Relaxed surfaces of Ca2ZnGe3 (P6/mmm)

Miller indices refer to the conventional cell with roughly a = 8.4 Å, c = 4.2 Å. A slab's termination, or an adsorbate's site, needn't be the most stable one. Unless it was free, the lattice is the bulk crystal's, which may come from another functional.

A (20-21) slab (16 Ca, 24 Ge and 8 Zn atoms), relaxed in r2SCAN with the first 24 atoms held:
48
Lattice="8.3565 0 0 4.1782 11.3663 0 0 0 24.3749" pbc="T T F"
Ge 4.178 2.019 10.3
Zn 8.356 1.997 10.327
Ge 6.237 7.669 10.341
Ge 10.476 7.669 10.341
Ca 2.089 4.455 10.792
Ca 6.267 4.455 10.792
Ca 4.178 10.138 10.792
Ca 8.356 10.138 10.792
Ge 2.059 1.24 11.244
Ge 6.298 1.24 11.244
Zn 4.178 6.912 11.257
Ge 8.356 6.89 11.284
Ge 4.178 5.399 13.09
Zn 8.356 5.376 13.118
Ge 6.237 11.048 13.131
Ge 10.476 11.048 13.131
Ca 4.178 2.151 13.583
Ca 8.356 2.151 13.583
Ca 6.267 7.834 13.583
Ca 10.446 7.834 13.583
Ge 2.059 4.62 14.034
Ge 6.298 4.62 14.034
Zn 4.178 10.292 14.048
Ge 8.356 10.269 14.075
Ge 2.083 4.474 7.547
Ge 6.274 4.476 7.548
Ge 8.356 10.193 7.581
Zn 4.178 10.425 7.688
Ca 2.114 1.191 7.995
Ca 6.242 1.192 7.995
Ca 4.179 6.74 7.976
Ca 8.356 6.731 8.038
Ge 6.256 9.176 8.344
Ge 10.456 9.176 8.344
Zn 4.178 3.637 8.457
Ge 8.356 3.6 8.516
Ge 4.178 8.689 15.859
Zn 8.357 8.651 15.917
Ge 2.079 3.113 16.031
Ge 6.278 3.113 16.031
Ca 4.179 5.558 16.337
Ca 8.355 5.548 16.399
Ca 6.292 11.096 16.38
Ca 10.421 11.097 16.38
Zn 8.357 1.863 16.687
Ge 4.178 2.096 16.794
Ge 6.261 7.812 16.826
Ge 10.452 7.814 16.828

A (11-21) slab (16 Ca, 24 Ge and 8 Zn atoms), relaxed in r2SCAN with the first 24 atoms held:
48
Lattice="9.4359 0 0 -1.665 9.2878 0 0 0 25.6261" pbc="T T F"
Ca 5.921 1.438 10.534
Zn 8.789 2.986 10.534
Ge 6.965 4.511 10.534
Ca 0.37 6.082 10.534
Ge 3.211 7.652 10.534
Zn 1.388 9.177 10.534
Ge 8.789 1.133 12.024
Ca 2.22 2.654 12.046
Ca 6.106 7.298 12.046
Ge -0.435 8.851 12.024
Ge 5.088 4.175 12.068
Ge 3.211 5.745 12.068
Ge 6.912 0.797 13.558
Zn 5.088 2.322 13.558
Ca 7.956 3.87 13.558
Zn 1.388 5.418 13.558
Ge -0.435 6.944 13.558
Ca 2.406 8.514 13.558
Ge 3.265 1.995 15.048
Ge 1.388 3.566 15.048
Ca 0.37 0.443 15.07
Ca 4.256 5.087 15.07
Ge 7.124 6.607 15.092
Ge 5.247 8.178 15.092
Ge 4.908 2.22 7.412
Ge 1.319 5.223 7.412
Ca 7.755 3.671 7.558
Ca 2.245 8.281 7.558
Zn 6.824 0.764 7.726
Zn -0.452 6.852 7.726
Ca 4.015 4.798 8.93
Ge 6.883 6.324 8.854
Ge 5.01 7.891 8.854
Ca 0.154 0.184 9.008
Ge 3.088 1.741 8.991
Ge 1.168 3.347 8.991
Zn 7.077 4.717 16.624
Zn 3.394 7.798 16.624
Ca 6.12 1.699 16.713
Ca 0.592 6.324 16.713
Ge 3.317 0.187 16.77
Ge -0.401 3.298 16.77
Ge 8.865 1.185 18.047
Ca 2.427 2.901 17.991
Ge 5.162 4.285 18.02
Ge 3.307 5.837 18.02
Ca 6.243 7.462 17.988
Ge -0.398 8.935 18.047
